Relaxed crystal structures

NpHO (R-3m), relaxed in r2SCAN:
{"group": "R-3m", "cell": {"a": 3.898, "c": 19.152}, "sites": [["Np", "6c", 0, 0, 0.2458], ["O", "6c", 0, 0, 0.1207], ["H", "6c", 0, 0, 0.3697]]}

NiCuH (P4/mmm), relaxed in r2SCAN:
{"group": "P4/mmm", "cell": {"a": 2.525, "c": 3.771}, "sites": [["Ni", "1a", 0, 0, 0], ["H", "1c", 0.5, 0.5, 0], ["Cu", "1d", 0.5, 0.5, 0.5]]}

LiNi2H3 (I4/mmm), relaxed in r2SCAN:
{"group": "I4/mmm", "cell": {"a": 2.617, "c": 10.974}, "sites": [["Li", "2a", 0, 0, 0], ["Ni", "4e", 0, 0, 0.337], ["H", "2b", 0, 0, 0.5], ["H", "4e", 0, 0, 0.1722]]}

Ni2CuH3 (I4/mmm), relaxed in r2SCAN:
{"group": "I4/mmm", "cell": {"a": 2.647, "c": 11.071}, "sites": [["Cu", "2a", 0, 0, 0], ["Ni", "4e", 0, 0, 0.3349], ["H", "2b", 0, 0, 0.5], ["H", "4e", 0, 0, 0.1761]]}

NiCuH (P4/nmm), relaxed in r2SCAN:
{"group": "P4/nmm", "origin": 2, "cell": {"a": 2.54, "c": 7.43}, "sites": [["Ni", "2c", 0.25, 0.25, 0.1322], ["Cu", "2c", 0.25, 0.25, 0.6187], ["H", "2c", 0.25, 0.25, 0.8832]]}

CoNi5Cu5ZnH6 (Pmmm), relaxed in r2SCAN:
{"group": "Pmmm", "cell": {"a": 3.619, "b": 3.623, "c": 11.175}, "sites": [["Co", "1a", 0, 0, 0], ["Ni", "1f", 0.5, 0.5, 0], ["H", "1b", 0.5, 0, 0], ["H", "1e", 0, 0.5, 0], ["Ni", "2r", 0, 0.5, 0.1719], ["Ni", "2s", 0.5, 0, 0.1727], ["H", "2q", 0, 0, 0.17], ["H", "2t", 0.5, 0.5, 0.1622], ["Cu", "2q", 0, 0, 0.339], ["Cu", "2t", 0.5, 0.5, 0.3375], ["Cu", "1d", 0.5, 0, 0.5], ["Zn", "1g", 0, 0.5, 0.5]]}

TiNi15Cu14H16 (P4), relaxed in r2SCAN:
{"group": "P4", "cell": {"a": 5.769, "c": 10.988}, "sites": [["Ti", "1a", 0, 0, -0.0002], ["Ni", "4d", 0.2017, 0.3906, 0.0002], ["H", "1b", 0.5, 0.5, -0.0042], ["H", "4d", 0.3267, 0.1101, 0.0004], ["Ni", "1b", 0.5, 0.5, 0.1777], ["Ni", "4d", 0.2984, 0.0972, 0.1738], ["H", "1a", 0, 0, 0.1831], ["H", "4d", 0.2009, 0.3948, 0.1647], ["Cu", "1a", 0, 0, 0.3475], ["Cu", "4d", 0.1932, 0.3958, 0.3434], ["H", "1b", 0.5, 0.5, 0.3418], ["Ni", "1b", 0.5, 0.5, 0.4992], ["Cu", "4d", 0.3022, 0.1002, 0.5025], ["Cu", "1a", 0, 0, 0.6549], ["Cu", "4d", 0.2036, 0.4004, 0.6582], ["Ni", "1b", 0.5, 0.5, 0.8268], ["Ni", "4d", 0.2992, 0.0985, 0.8249], ["H", "1a", 0, 0, 0.8173], ["H", "4d", 0.2016, 0.3968, 0.8348]]}

NbCoNi14Cu14H16 (P4), relaxed in r2SCAN:
{"group": "P4", "cell": {"a": 5.802, "c": 11.001}, "sites": [["Nb", "1a", 0, 0, -0.0013], ["Ni", "4d", 0.2037, 0.3931, -0.0006], ["H", "1b", 0.5, 0.5, -0.0013], ["H", "4d", 0.3306, 0.1108, 0.0105], ["Ni", "1b", 0.5, 0.5, 0.18], ["Ni", "4d", 0.2992, 0.0977, 0.1756], ["H", "1a", 0, 0, 0.1859], ["H", "4d", 0.2036, 0.3982, 0.1696], ["Cu", "1a", 0, 0, 0.349], ["Cu", "4d", 0.1933, 0.3966, 0.3445], ["H", "1b", 0.5, 0.5, 0.3464], ["Ni", "1b", 0.5, 0.5, 0.5002], ["Cu", "4d", 0.3025, 0.1008, 0.5021], ["Cu", "1a", 0, 0, 0.6525], ["Cu", "4d", 0.2035, 0.4006, 0.6566], ["Co", "1b", 0.5, 0.5, 0.8251], ["Ni", "4d", 0.2989, 0.1005, 0.8224], ["H", "1a", 0, 0, 0.813], ["H", "4d", 0.1884, 0.3945, 0.8344]]}

HfNi15Cu14H16 (P4), relaxed in r2SCAN:
{"group": "P4", "cell": {"a": 5.801, "c": 11.038}, "sites": [["Hf", "1a", 0, 0, -0.0038], ["Ni", "4d", 0.2046, 0.3956, -0.0008], ["H", "1b", 0.5, 0.5, -0.0099], ["H", "4d", 0.3342, 0.1196, 0.0164], ["Ni", "1b", 0.5, 0.5, 0.181], ["Ni", "4d", 0.3002, 0.0992, 0.1769], ["H", "1a", 0, 0, 0.189], ["H", "4d", 0.203, 0.395, 0.1686], ["Cu", "1a", 0, 0, 0.3496], ["Cu", "4d", 0.1933, 0.3957, 0.3449], ["H", "1b", 0.5, 0.5, 0.343], ["Ni", "1b", 0.5, 0.5, 0.4988], ["Cu", "4d", 0.3031, 0.1002, 0.5019], ["Cu", "1a", 0, 0, 0.6505], ["Cu", "4d", 0.2048, 0.4002, 0.6558], ["Ni", "1b", 0.5, 0.5, 0.8247], ["Ni", "4d", 0.3013, 0.0991, 0.8191], ["H", "1a", 0, 0, 0.807], ["H", "4d", 0.1996, 0.3968, 0.8351]]}

TiNi15Cu14H16 (P1), relaxed in r2SCAN:
{"group": "P1", "cell": {"a": 5.756, "b": 5.765, "c": 11.036, "alpha": 90.03, "beta": 89.98, "gamma": 90.03}, "sites": [["Ti", "1a", 0.0005, -0.0001, -0.0002], ["Ni", "1a", 0.2003, 0.3915, -0.0007], ["Ni", "1a", 0.609, 0.2013, 0.0003], ["Ni", "1a", 0.7982, 0.6082, 0.0002], ["Ni", "1a", 0.3907, 0.7985, 0.0004], ["H", "1a", 0.4978, 0.4993, 1.0001], ["H", "1a", 0.3251, 0.114, 0.0076], ["H", "1a", 0.8931, 0.327, 0.0048], ["H", "1a", 0.6736, 0.89, -0.0053], ["H", "1a", 0.1095, 0.6732, 0.0095], ["Ni", "1a", 0.5007, 0.5004, 0.1745], ["Ni", "1a", 0.298, 0.0973, 0.1734], ["Ni", "1a", 0.9028, 0.2971, 0.1743], ["Ni", "1a", 0.7012, 0.9022, 0.1741], ["Ni", "1a", 0.0969, 0.7012, 0.1738], ["H", "1a", -0.0018, -0.005, 0.1825], ["H", "1a", 0.1949, 0.3959, 0.1854], ["H", "1a", 0.6091, 0.1983, 0.1624], ["H", "1a", 0.7953, 0.6062, 0.164], ["H", "1a", 0.3973, 0.8031, 0.1627], ["Cu", "1a", 0.0009, 0.0014, 0.347], ["Ni", "1a", 0.1997, 0.3968, 0.3417], ["Cu", "1a", 0.6042, 0.1932, 0.3432], ["Cu", "1a", 0.8081, 0.6024, 0.3428], ["Cu", "1a", 0.3966, 0.8054, 0.343], ["H", "1a", 0.4687, 0.4878, 0.3255], ["Cu", "1a", 0.5002, 0.4996, 0.5033], ["Cu", "1a", 0.3026, 0.0995, 0.5016], ["Cu", "1a", 0.9041, 0.3029, 0.5006], ["Cu", "1a", 0.6988, 0.9006, 0.5019], ["Cu", "1a", 0.0998, 0.6966, 0.5012], ["Cu", "1a", 0.0008, -0.0001, 0.6549], ["Cu", "1a", 0.2016, 0.3992, 0.6592], ["Cu", "1a", 0.602, 0.2011, 0.6591], ["Cu", "1a", 0.7992, 0.6003, 0.6591], ["Cu", "1a", 0.3997, 0.7991, 0.6592], ["Ni", "1a", 0.4996, 0.4996, 0.8265], ["Ni", "1a", 0.299, 0.0986, 0.825], ["Ni", "1a", 0.9009, 0.2994, 0.825], ["Ni", "1a", 0.7007, 0.901, 0.8258], ["Ni", "1a", 0.0988, 0.7011, 0.8248], ["H", "1a", 0.0008, 0.0007, 0.818], ["H", "1a", 0.2021, 0.3978, 0.837], ["H", "1a", 0.6021, 0.2029, 0.8361], ["H", "1a", 0.7986, 0.6017, 0.836], ["H", "1a", 0.3945, 0.7974, 0.8363]]}
